Relaxed surfaces of SbCsTe2 (R3m)

Miller indices refer to the conventional cell with roughly a = 4.5 Å, c = 27.2 Å. A slab's termination, or an adsorbate's site, needn't be the most stable one. Unless it was free, the lattice is the bulk crystal's, which may come from another functional.

A (01-15) slab (5 Cs, 5 Sb and 10 Te atoms), relaxed in r2SCAN+rVV10 with the first 4 atoms held:
20
Lattice="4.4834 0 0 2.2417 11.0272 0 0 0 29.5204" pbc="T T F"
Cs 2.242 10.094 14.478
Te 2.242 6.327 14.944
Te 2.242 2.052 15.043
Sb 4.483 4.188 14.992
Cs 4.483 3.731 8.064
Te 2.242 10.916 8.728
Te 2.242 6.595 8.79
Sb 4.483 8.871 8.939
Cs 2.242 1.349 11.385
Te 4.483 4.311 11.836
Sb 2.242 6.356 11.772
Te 4.483 8.59 11.766
Cs 4.483 7.859 17.616
Te 4.483 4.152 18.119
Te 2.242 10.881 18.151
Sb 2.242 2.068 18.288
Sb 2.242 10.593 20.981
Te 2.242 1.808 21.163
Cs 2.242 5.516 21.171
Te 4.483 8.558 21.217

A (1 1 -2 12) slab (7 Cs, 7 Sb and 14 Te atoms), relaxed in r2SCAN+rVV10 with the first 10 atoms held:
28
Lattice="7.7655 0 0 2.5885 12.6541 0 0 0 26.6218" pbc="T T F"
Sb 6.471 1.531 11.728
Cs 6.471 7.87 11.739
Te 7.765 11.397 12.105
Te 3.883 2.734 12.935
Cs 2.588 6.281 13.321
Sb 5.177 12.597 13.309
Te 3.883 9.809 13.687
Te 7.765 1.145 14.517
Cs 6.471 4.693 14.902
Sb 9.06 11.008 14.891
Te 7.308 7.771 8.25
Cs 6.268 11.333 8.283
Sb 6.552 5.142 8.803
Te 5.3 1.848 9.001
Te 3.957 5.75 9.72
Cs 2.548 9.328 9.903
Sb 2.975 2.96 10.221
Te 1.213 0.22 10.617
Te 7.778 4.417 11.291
Te 7.783 8.154 15.185
Te 6.558 12.187 16.111
Sb 4.867 9.551 16.365
Cs 2.752 3.021 16.627
Te 3.811 6.654 16.853
Te 2.589 10.677 17.591
Sb 8.971 7.344 17.666
Cs 6.577 1.359 18.325
Te 7.841 4.864 18.266

A (13-44) slab (10 Cs, 10 Sb and 20 Te atoms), relaxed in r2SCAN+rVV10 with the first 14 atoms held:
40
Lattice="10.321 0 0 -2.5307 14.1642 0 0 0 27.0986" pbc="T T F"
Sb 5.847 8.847 11.818
Te -1.705 10.162 12.257
Te 1.127 3.638 12.443
Cs 1.971 10.979 12.529
Sb 3.899 4.951 12.881
Te 6.668 6.266 13.32
Te 6.969 13.906 13.506
Cs 0.023 7.083 13.592
Sb 1.952 1.055 13.944
Te 4.721 2.371 14.383
Te 5.022 10.01 14.569
Cs 8.397 3.187 14.656
Sb 7.794 11.324 15.008
Te 0.242 12.639 15.446
Te 1.142 4.973 8.314
Cs -0.087 8.625 8.872
Sb 4.026 6.24 8.957
Te 6.627 7.711 9.245
Te 9.543 1.151 9.275
Sb 1.647 2.602 9.781
Te 4.753 3.832 10.164
Cs 8.358 4.603 10.223
Te 5.08 11.449 10.433
Sb 7.573 12.847 10.918
Cs 6.41 0.711 11.172
Te 3.013 7.489 11.29
Te 0.286 14.098 11.524
Te 3.058 6.244 15.504
Cs 3.936 13.483 15.703
Sb 6.052 7.419 15.849
Te 8.677 8.758 16.469
Te 1.048 2.225 16.966
Sb 4.377 3.351 17.107
Cs 2.151 9.645 17.081
Te 6.828 4.819 17.575
Te 6.963 12.571 17.671
Sb -0.808 13.841 17.857
Cs 0.162 5.719 17.952
Te 4.852 1.012 18.556
Cs 8.361 1.669 19.35

A (11-29) slab (7 Cs, 7 Sb and 14 Te atoms), relaxed in r2SCAN+rVV10 with the first 9 atoms held:
28
Lattice="7.7655 0 0 -1.2942 11.1781 0 0 0 28.7773" pbc="T T F"
Sb 6.471 5.779 12.657
Te 5.177 3.073 13.425
Cs 2.588 10.707 13.562
Te 3.883 7.141 13.682
Sb 2.588 4.431 14.448
Te 1.294 1.724 15.215
Cs 6.471 9.358 15.352
Te 0 5.792 15.473
Sb 6.471 3.082 16.238
Te 0.581 0.547 8.301
Cs 0.647 6.155 8.273
Sb 6.37 9.226 9.174
Cs 3.879 2.12 9.559
Te 5.089 5.635 9.847
Te 3.776 9.744 10.05
Sb 2.92 7.003 11.035
Te 1.192 4.417 11.57
Te -0.1 8.664 11.699
Cs -0.1 0.994 11.823
Te 5.171 0.324 16.938
Te 3.964 4.547 17.092
Cs 2.561 7.995 17.186
Sb 2.245 1.998 17.903
Te -0.011 10.407 18.731
Te -0.023 3.359 18.91
Sb 5.112 10.985 19.5
Te 4.348 8.457 20.266
Cs 0.055 6.973 20.446

A (12-35) slab (8 Cs, 8 Sb and 16 Te atoms), relaxed in r2SCAN+rVV10 with the first 16 atoms held:
32
Lattice="9.2964 0 0 1.0811 11.8126 0 0 0 26.5421" pbc="T T F"
Cs 4.298 8.115 11.021
Te 0.911 3.32 11.231
Sb 8.211 0.95 11.252
Te 7.299 10.393 11.275
Cs 3.217 0.556 12.436
Te 0.911 7.574 12.646
Te 6.218 2.834 12.691
Sb 8.211 5.204 12.668
Cs 3.217 4.81 13.852
Te 9.127 0.016 14.062
Te 6.218 7.088 14.106
Sb 8.211 9.458 14.083
Cs 3.217 9.065 15.267
Sb 7.129 1.9 15.499
Te 9.127 4.27 15.477
Te 6.218 11.343 15.521
Cs 8.084 10.268 7.456
Te 2.067 6.748 8.429
Te 7.325 1.92 8.509
Sb 9.054 4.215 8.768
Cs 4.248 3.756 9.255
Te 7.254 6.079 9.812
Te 2.01 10.846 9.801
Sb 9.766 8.431 9.981
Te 4.96 3.744 16.883
Sb 6.503 6.15 16.877
Te 9.132 8.574 16.892
Cs 2.063 1.262 17.071
Sb 7.427 10.504 17.988
Te 7.899 1.003 18.278
Te 4.84 7.861 18.273
Cs 1.802 5.692 18.524

A (11-23) slab (14 Cs, 14 Sb and 28 Te atoms), relaxed in r2SCAN+rVV10 with the first 26 atoms held:
56
Lattice="9.2964 0 0 2.1622 15.3797 0 0 0 31.5996" pbc="T T F"
Sb 8.211 0.153 12.538
Sb 9.292 7.843 12.538
Te 0.911 2.486 12.953
Te 1.992 10.176 12.953
Cs 4.298 7.238 13.629
Cs 5.38 14.927 13.629
Te 6.218 1.74 14.299
Te 7.299 9.43 14.299
Sb 8.211 4.074 14.713
Sb 9.292 11.763 14.713
Te 0.911 6.407 15.128
Te 1.992 14.097 15.128
Cs 3.217 3.469 15.804
Cs 4.298 11.158 15.804
Te 6.218 5.661 16.473
Te 7.299 13.351 16.473
Sb 7.129 0.305 16.887
Sb 8.211 7.995 16.887
Te 9.127 2.638 17.302
Te 10.208 10.328 17.302
Cs 3.217 7.39 17.978
Cs 4.298 15.079 17.978
Te 5.136 1.892 18.647
Te 6.218 9.582 18.647
Sb 7.129 4.226 19.061
Sb 8.211 11.915 19.061
Sb 0.225 0.232 8.665
Te 2.074 2.306 8.678
Te 3.257 9.957 8.668
Cs 5.43 6.939 8.794
Cs 6.665 14.372 8.877
Te 7.305 1.457 9.87
Te 8.424 9.056 9.959
Sb 10.552 10.97 10.22
Sb 9.593 4.01 10.622
Te 2.086 6.162 10.832
Te 3.176 14.016 10.824
Cs 4.433 3.227 11.39
Cs 5.527 11.009 11.387
Te 7.343 5.561 12.089
Te 8.391 13.293 12.227
Te 10.215 14.152 19.342
Te 9.106 6.512 19.479
Cs 2.096 3.559 20.221
Cs 3.085 11.179 20.25
Te 5.04 5.839 20.795
Te 6.06 13.343 20.791
Sb 6.812 8.013 20.955
Sb 5.832 1.047 21.374
Te 7.952 2.958 21.665
Te 9.055 10.542 21.766
Cs 2.821 15.19 22.631
Cs 1.822 7.249 22.783
Te 5.038 9.5 22.925
Sb 6.795 11.696 22.94
Te 3.842 1.982 22.987

A (02-27) slab (7 Cs, 7 Sb and 14 Te atoms), relaxed in r2SCAN+rVV10 with the first 10 atoms held:
28
Lattice="4.4834 0 0 2.2417 20.0242 0 0 0 27.5361" pbc="T T F"
Sb 4.483 5.616 12.036
Cs 4.483 0.478 12.332
Te 2.242 3.514 12.421
Te 2.242 16.855 13.384
Sb 4.483 14.75 13.767
Cs 4.483 9.612 14.063
Te 2.242 12.648 14.152
Te 4.483 5.965 15.115
Sb 2.242 3.859 15.498
Cs 4.483 18.745 15.794
Te 4.483 9.268 8.134
Cs 2.242 2.282 8.729
Sb 2.242 7.403 8.751
Te 4.483 5.122 9.121
Te 4.483 18.599 10.022
Cs 2.242 11.465 10.133
Sb 2.242 16.627 10.54
Te 4.483 14.4 10.869
Te 2.242 7.774 11.593
Te 4.483 1.707 15.813
Te 4.483 15.116 16.904
Sb 2.242 12.851 17.016
Te 4.483 10.867 17.539
Cs 2.242 7.704 17.852
Te 2.242 4.048 18.495
Sb 4.483 1.894 18.672
Te 4.483 19.871 19.236
Cs 2.242 16.891 19.476

A (11-29) slab (14 Cs, 14 Sb and 28 Te atoms), relaxed in r2SCAN+rVV10 with the first 22 atoms held:
56
Lattice="11.2527 0 0 1.7863 15.4279 0 0 0 28.9143" pbc="T T F"
Te 6.03 1.908 12.539
Te 6.923 9.622 12.539
Cs 2.658 3.601 12.676
Cs 3.551 11.315 12.676
Te 10.219 2.725 12.796
Te 11.113 10.439 12.796
Sb 7.676 4.323 13.562
Sb 8.569 12.037 13.562
Te 5.137 5.92 14.33
Te 6.03 13.634 14.33
Cs 1.765 7.613 14.467
Cs 2.658 15.327 14.467
Te 9.326 6.738 14.587
Te 10.219 14.452 14.587
Sb 5.89 0.621 15.352
Sb 6.783 8.335 15.352
Te 3.35 2.218 16.12
Te 4.243 9.932 16.12
Cs 11.231 3.911 16.257
Cs 12.124 11.625 16.257
Te 7.54 3.036 16.378
Te 8.433 10.75 16.378
Sb 11.226 0.226 8.725
Cs 5.549 3.147 8.847
Cs 6.568 10.875 8.835
Te 8.722 1.4 8.94
Te 9.812 9.05 8.944
Te 1.68 2.418 9.24
Te 2.793 10.248 9.258
Sb 11.484 11.118 9.955
Sb 10.408 4.071 10.311
Te 7.832 5.608 10.709
Cs 4.414 7.26 10.765
Te 8.66 13.269 10.827
Cs 5.383 14.932 10.822
Te 0.746 6.316 11.046
Te 1.656 14.209 11.123
Sb 9.475 7.967 11.649
Sb 8.39 0.143 11.785
Sb 6.099 12.492 17.13
Sb 4.963 4.699 17.266
Te 3.356 13.888 17.774
Te 2.423 6.281 17.871
Cs 9.443 0.162 18.135
Te 7.605 14.775 18.106
Te 6.573 7.046 18.238
Cs 10.247 7.853 18.177
Sb 3.998 8.551 18.573
Sb 2.958 1.559 18.945
Te 0.501 2.665 19.661
Te 1.474 10.31 19.664
Te 5.706 11.095 19.922
Te 4.722 3.528 19.955
Cs 8.314 4.053 20.117
Cs 9.231 12.03 20.124
Sb 3.267 12.422 20.158
